Relaxed structures: AgNbO3/BaSnO3 on PrScO3(001)

Each layer is strained to the substrate's lattice, and an alloy is one ordered cell. In a superlattice, the layers' middles were held while the interfaces relaxed.

A superlattice of the two layers (Ag11Ba13Nb11O72Sn13), relaxed in r2SCAN:
120
Lattice="5.708 0 0 0 5.708 0 0 -0.0015 48.601" pbc="T T T"
Nb 0.037 0.029 0.026
O 4.313 1.434 0.022
Sn 2.852 2.883 -0.003
O 4.318 4.349 0.007
Ag 5.683 2.725 1.919
Ag 2.911 5.555 1.933
O 0.252 0.063 1.951
O 2.57 3.003 1.994
O 4.026 1.165 3.639
O 4.564 4.012 3.675
Nb 2.821 2.57 3.868
Nb 0.043 5.428 3.905
O 1.253 1.576 4.11
O 1.607 4.452 4.138
O 5.335 0.004 5.811
O 3.211 2.842 5.809
Ag 5.687 2.777 5.858
Ag 2.871 5.642 5.867
O 1.427 1.427 7.497
O 1.427 4.281 7.497
Nb 0 0 7.746
Nb 2.854 2.854 7.746
O 4.281 1.427 7.994
O 4.281 4.281 7.994
O 0.375 0 9.682
Ag 2.883 0 9.682
O 2.479 2.854 9.682
Ag 5.679 2.854 9.682
O 4.281 1.427 11.37
O 4.281 4.281 11.37
Nb 0 0 11.619
Nb 2.854 2.854 11.619
O 1.427 1.427 11.867
O 1.427 4.281 11.867
Ag 2.825 0 13.555
O 5.333 0 13.555
Ag 0.029 2.854 13.555
O 3.229 2.854 13.555
O 1.57 4.432 15.248
O 1.269 1.599 15.277
Nb 2.621 2.889 15.442
Nb 5.463 5.681 15.528
O 4.107 1.245 15.736
O 4.453 4.119 15.704
O 0.338 0.018 17.423
Ag 2.74 0.029 17.398
Ag 5.566 2.842 17.448
O 2.629 2.922 17.401
O 4.373 1.547 19.224
O 4.16 4.471 19.207
Nb 5.538 0.058 19.34
Nb 2.652 2.894 19.376
O 1.537 1.383 19.469
O 1.336 4.221 19.534
O 5.6 0.034 21.295
O 3.062 2.895 21.301
Ba 2.803 0.036 21.422
Ag 5.629 2.907 21.551
O 1.269 1.61 23.272
Sn 5.686 0.039 23.408
Sn 2.846 2.887 23.407
O 1.549 4.455 23.41
O 4.111 1.309 23.503
O 4.375 4.21 23.472
O 0.043 0.046 25.506
Ba 2.85 0.012 25.538
O 2.793 2.86 25.506
Ba 5.696 2.879 25.489
Sn 5.706 0.016 27.606
O 1.504 1.358 27.642
O 4.356 1.521 27.595
Sn 2.845 2.866 27.605
O 1.339 4.212 27.623
O 4.198 4.373 27.579
Ba 2.852 0.005 29.706
O 5.692 0.003 29.704
O 2.864 2.866 29.704
Ba 5.706 2.859 29.702
Sn 0 -0.001 31.801
O 4.205 1.35 31.802
O 1.351 1.503 31.8
Sn 2.854 2.853 31.801
O 4.357 4.204 31.802
O 1.503 4.357 31.8
O 0.001 -0.001 33.901
Ba 2.854 -0.001 33.901
Ba 0 2.853 33.901
O 2.853 2.853 33.901
Sn 0 -0.001 36.001
O 1.503 1.35 36.002
O 4.357 1.503 36
Sn 2.854 2.853 36.001
O 1.351 4.204 36.002
O 4.205 4.357 36
Ba 2.854 -0.001 38.101
O 5.707 -0.001 38.101
Ba 0 2.853 38.101
O 2.855 2.853 38.101
Sn 0.003 0.007 40.203
O 4.215 1.367 40.214
O 1.36 1.503 40.197
Sn 2.854 2.862 40.202
O 4.35 4.221 40.213
O 1.498 4.357 40.196
O 0.026 0.013 42.305
Ba 2.859 0.015 42.305
Ba 0.002 2.869 42.305
O 2.834 2.87 42.305
Sn 0.002 0.023 44.407
O 1.452 1.428 44.437
O 4.307 1.47 44.37
Sn 2.862 2.876 44.403
O 1.41 4.283 44.442
O 4.265 4.325 44.376
Ba 2.867 0.03 46.496
O 5.644 0.037 46.524
Ba 0.004 2.883 46.495
O 2.93 2.879 46.503
O 1.396 1.442 48.416
O 1.404 4.353 48.399
